Relaxed crystal structures

SrCuGe3 (I4mm), relaxed in r2SCAN+rVV10:
{"group": "I4mm", "cell": {"a": 4.438, "c": 9.986}, "sites": [["Sr", "2a", 0, 0, 0], ["Cu", "2a", 0, 0, 0.3582], ["Ge", "2a", 0, 0, 0.6013], ["Ge", "4b", 0, 0.5, 0.2488]]}

CaCuSn3 (Cmmm), relaxed in r2SCAN+rVV10:
{"group": "Cmmm", "cell": {"a": 4.519, "b": 24.027, "c": 4.528}, "sites": [["Ca", "4i", 0, 0.1693, 0], ["Cu", "4j", 0, 0.3876, 0.5], ["Sn", "4i", 0, 0.4409, 0], ["Sn", "4j", 0, 0.0594, 0.5], ["Sn", "4j", 0, 0.2841, 0.5]]}

CaCuSn3 (I4mm), relaxed in r2SCAN+rVV10:
{"group": "I4mm", "cell": {"a": 4.797, "c": 10.729}, "sites": [["Ca", "2a", 0, 0, 0], ["Cu", "2a", 0, 0, 0.3427], ["Sn", "2a", 0, 0, 0.5761], ["Sn", "4b", 0, 0.5, 0.2448]]}

BaCuSn3 (I4mm), relaxed in r2SCAN+rVV10:
{"group": "I4mm", "cell": {"a": 4.917, "c": 10.931}, "sites": [["Ba", "2a", 0, 0, 0], ["Cu", "2a", 0, 0, 0.3504], ["Sn", "2a", 0, 0, 0.5892], ["Sn", "4b", 0, 0.5, 0.2513]]}

CaCuIn3 (Pnma), relaxed in r2SCAN+rVV10:
{"group": "Pnma", "cell": {"a": 8.884, "b": 4.369, "c": 11.644}, "sites": [["Ca", "4c", 0.1873, 0.25, 0.0018], ["Cu", "4c", 0.1117, 0.25, 0.6385], ["In", "4c", 0.0628, 0.25, 0.4132], ["In", "4c", 0.361, 0.25, 0.2896], ["In", "4c", 0.3932, 0.25, 0.7049]]}

CaCuIn3 (Pmma), relaxed in r2SCAN+rVV10:
{"group": "Pmma", "cell": {"a": 7.372, "b": 4.425, "c": 13.661}, "sites": [["Ca", "2e", 0.25, 0, 0.0526], ["Ca", "2f", 0.25, 0.5, 0.6511], ["Cu", "2e", 0.25, 0, 0.8339], ["Cu", "2f", 0.25, 0.5, 0.2221], ["In", "4j", 0.5531, 0.5, 0.1112], ["In", "4i", 0.0465, 0, 0.2731], ["In", "2f", 0.25, 0.5, 0.4158], ["In", "2c", 0, 0, 0.5]]}

MgCuAl3 (Pnma), relaxed in r2SCAN+rVV10:
{"group": "Pnma", "cell": {"a": 7.988, "b": 3.869, "c": 10.805}, "sites": [["Mg", "4c", 0.1647, 0.25, 0.0134], ["Cu", "4c", 0.1429, 0.25, 0.63], ["Al", "4c", 0.0484, 0.25, 0.4137], ["Al", "4c", 0.3318, 0.25, 0.2835], ["Al", "4c", 0.4218, 0.25, 0.715]]}

LaCuZn3 (Cmcm), relaxed in r2SCAN+rVV10:
{"group": "Cmcm", "cell": {"a": 5.939, "b": 10.072, "c": 6.175}, "sites": [["La", "4c", 0, 0.2351, 0.25], ["Cu", "4c", 0, 0.6435, 0.25], ["Zn", "4c", 0, 0.8843, 0.25], ["Zn", "8e", 0.2823, 0, 0]]}

CaCuZn3 (Cmcm), relaxed in r2SCAN+rVV10:
{"group": "Cmcm", "cell": {"a": 5.779, "b": 10.592, "c": 5.764}, "sites": [["Ca", "4c", 0, 0.2474, 0.25], ["Cu", "4c", 0, 0.6375, 0.25], ["Zn", "4c", 0, 0.8647, 0.25], ["Zn", "8e", 0.2627, 0, 0]]}

BaCuGa3 (Cmcm), relaxed in r2SCAN+rVV10:
{"group": "Cmcm", "cell": {"a": 6.363, "b": 10.682, "c": 6.145}, "sites": [["Ba", "4c", 0, 0.2426, 0.25], ["Cu", "4c", 0, 0.8877, 0.25], ["Ga", "4c", 0, 0.6444, 0.25], ["Ga", "8e", 0.2585, 0, 0]]}

BaCuIn3 (I4mm), relaxed in r2SCAN+rVV10:
{"group": "I4mm", "cell": {"a": 4.695, "c": 11.748}, "sites": [["Ba", "2a", 0, 0, 0], ["Cu", "2a", 0, 0, 0.3752], ["In", "2a", 0, 0, 0.6], ["In", "4b", 0, 0.5, 0.2619]]}

MgCuAl3 (Pmma), relaxed in r2SCAN+rVV10:
{"group": "Pmma", "cell": {"a": 7.057, "b": 3.932, "c": 11.848}, "sites": [["Mg", "2e", 0.25, 0, 0.0476], ["Mg", "2f", 0.25, 0.5, 0.6547], ["Cu", "2e", 0.25, 0, 0.8249], ["Cu", "2f", 0.25, 0.5, 0.2128], ["Al", "4j", 0.5571, 0.5, 0.1129], ["Al", "4i", 0.0554, 0, 0.2744], ["Al", "2f", 0.25, 0.5, 0.4172], ["Al", "2c", 0, 0, 0.5]]}
